Relaxed crystal structures

Cu2HgSiTe4 (I-42m), relaxed in r2SCANh:
{"group": "I-42m", "cell": {"a": 6.133, "c": 11.867}, "sites": [["Hg", "2a", 0, 0, 0], ["Si", "2b", 0, 0, 0.5], ["Cu", "4d", 0, 0.5, 0.25], ["Te", "8i", 0.2714, 0.2714, 0.134]]}

Tl2Cu2SiTe4 (Ibam), relaxed in r2SCAN+rVV10:
{"group": "Ibam", "cell": {"a": 5.553, "b": 12.192, "c": 14.55}, "sites": [["Tl", "8j", 0.266, 0.3707, 0], ["Cu", "8g", 0, 0.2591, 0.25], ["Si", "4a", 0, 0, 0.25], ["Te", "16k", 0.2429, 0.1188, 0.1424]]}

Cu4HgSi2Te7 (C2), relaxed in r2SCAN+rVV10:
{"group": "C2", "cell": {"a": 13.206, "b": 6.037, "c": 9.512, "beta": 99.17}, "sites": [["Hg", "2b", 0, 0.25, 0.5], ["Cu", "4c", 0.8554, 0.2642, 0.0615], ["Cu", "4c", 0.2886, 0.2623, 0.3543], ["Si", "4c", 0.0756, 0.7478, 0.2092], ["Te", "2a", 0, 0.015, 0], ["Te", "4c", 0.2202, 0.5134, 0.1455], ["Te", "4c", 0.425, 0.0244, 0.2661], ["Te", "4c", 0.6565, 0.4857, 0.4184]]}

Cd4SiAs2Te3 (C2), relaxed in r2SCAN+rVV10:
{"group": "C2", "cell": {"a": 13.583, "b": 6.265, "c": 9.726, "beta": 133.78}, "sites": [["Si", "2a", 0, 0, 0], ["Cd", "4c", 0.2146, -0.0596, 0.8401], ["Cd", "4c", 0.413, 0.9542, 0.6284], ["As", "4c", 0.0883, 0.1848, 0.8982], ["Te", "4c", 0.1895, 0.7475, 0.2704], ["Te", "2b", 0, 0.7227, 0.5]]}

LiTl2CuSiTe4 (Ima2), relaxed in r2SCAN+rVV10:
{"group": "Ima2", "cell": {"a": 14.433, "b": 6.005, "c": 12.116}, "sites": [["Tl", "4b", 0.25, 0.2413, 0.622], ["Tl", "4b", 0.25, 0.7306, 0.3853], ["Cu", "4a", 0, 0, 0.2697], ["Li", "4a", 0, 0, 0.7332], ["Si", "4a", 0, 0, 0.0002], ["Te", "8c", 0.8892, 0.2086, 0.1228], ["Te", "8c", 0.8944, 0.7594, 0.8837]]}

NaTl2CuSiTe4 (Ima2), relaxed in r2SCAN+rVV10:
{"group": "Ima2", "cell": {"a": 15.541, "b": 7.074, "c": 10.175}, "sites": [["Tl", "4b", 0.25, 0.2648, 0.622], ["Tl", "4b", 0.25, 0.6086, 0.3546], ["Cu", "4a", 0, 0, 0.2464], ["Na", "4a", 0, 0, 0.6214], ["Si", "4a", 0, 0, 0.0041], ["Te", "8c", 0.8736, 0.1671, 0.1248], ["Te", "8c", 0.9137, 0.7534, 0.8792]]}

LiTl2CuSiTe4 (Ima2), no spin, relaxed in r2SCAN+rVV10:
{"group": "Ima2", "cell": {"a": 14.363, "b": 6.286, "c": 11.708}, "sites": [["Tl", "4b", 0.25, 0.2485, 0.622], ["Tl", "4b", 0.25, 0.7351, 0.3993], ["Cu", "4a", 0, 0, 0.2824], ["Li", "4a", 0, 0, 0.5252], ["Si", "4a", 0, 0, 0.0047], ["Te", "8c", 0.8912, 0.2072, 0.133], ["Te", "8c", 0.8943, 0.7679, 0.8845]]}

Cu2HgSiTe4 (Pmn21), no spin, relaxed in r2SCAN+rVV10:
{"group": "Pmn2_1", "cell": {"a": 8.582, "b": 7.306, "c": 7.035}, "sites": [["Cu", "4b", 0.2515, 0.3281, 0], ["Hg", "2a", 0, 0.8475, 0.0011], ["Si", "2a", 0, 0.1737, 0.4952], ["Te", "2a", 0, 0.8384, 0.4012], ["Te", "2a", 0, 0.2063, 0.8563], ["Te", "4b", 0.2332, 0.3458, 0.3627]]}

LiTl2CuSiTe4 (Ima2), relaxed in r2SCAN+rVV10:
{"group": "Ima2", "cell": {"a": 14.369, "b": 6.301, "c": 11.715}, "sites": [["Tl", "4b", 0.25, 0.2498, 0.622], ["Tl", "4b", 0.25, 0.7352, 0.3994], ["Cu", "4a", 0, 0, 0.2824], ["Li", "4a", 0, 0, 0.5255], ["Si", "4a", 0, 0, 0.0043], ["Te", "8c", 0.8913, 0.2066, 0.1327], ["Te", "8c", 0.8944, 0.7677, 0.8845]]}

LiTl2CuSiTe4 (C222), relaxed in r2SCAN+rVV10:
{"group": "C222", "cell": {"a": 14.345, "b": 5.834, "c": 6.028}, "sites": [["Si", "2a", 0, 0, 0], ["Li", "2d", 0, 0, 0.5], ["Cu", "2c", 0.5, 0, 0.5], ["Tl", "4k", 0.25, 0.25, 0.7497], ["Te", "8l", 0.1079, 0.2495, 0.2324]]}

LiTl2CuSiTe4 (Cm), relaxed in r2SCAN+rVV10:
{"group": "Cm", "cell": {"a": 7.053, "b": 12.062, "c": 7.003, "beta": 122.33}, "sites": [["Si", "2a", 0, 0, 0], ["Li", "2a", 0.6961, 0, 0.2268], ["Cu", "2a", 0.4682, 0, 0.7566], ["Tl", "4b", 0.2443, 0.2419, 0.5084], ["Te", "2a", 0.3934, 0, 0.3489], ["Te", "2a", 0.0677, 0, 0.6772], ["Te", "4b", 0.7661, 0.1633, -0.0114]]}

Tl2Cu2SiTe4 (Fmm2), no spin, relaxed in r2SCAN+rVV10:
{"group": "Fmm2", "cell": {"a": 11.542, "b": 12.082, "c": 6.938}, "sites": [["Tl", "8b", 0.25, 0.25, 0], ["Cu", "8d", 0.1154, 0, 0.0841], ["Si", "4a", 0, 0, 0.4949], ["Te", "8c", 0, 0.1629, 0.2611], ["Te", "8d", 0.1709, 0, 0.7268]]}

LiTl2CuSiTe4 (P1), relaxed in r2SCAN+rVV10:
{"group": "P1", "cell": {"a": 6.981, "b": 7.003, "c": 6.833, "alpha": 75.17, "beta": 119.06, "gamma": 120.39}, "sites": [["Si", "1a", 0, 0, 0], ["Li", "1a", 0.7419, 0.2628, 0.0137], ["Cu", "1a", 0.2831, 1.0097, 0.7324], ["Tl", "1a", 0.4967, 0.5394, 0.4496], ["Tl", "1a", 0.0135, 0.5135, 0.5169], ["Te", "1a", 0.3729, 0.3355, -0.0327], ["Te", "1a", 0.0839, 0.6927, -0.0127], ["Te", "1a", 0.6181, 0.0134, 0.6652], ["Te", "1a", 0.9431, 0.0079, 0.3367]]}
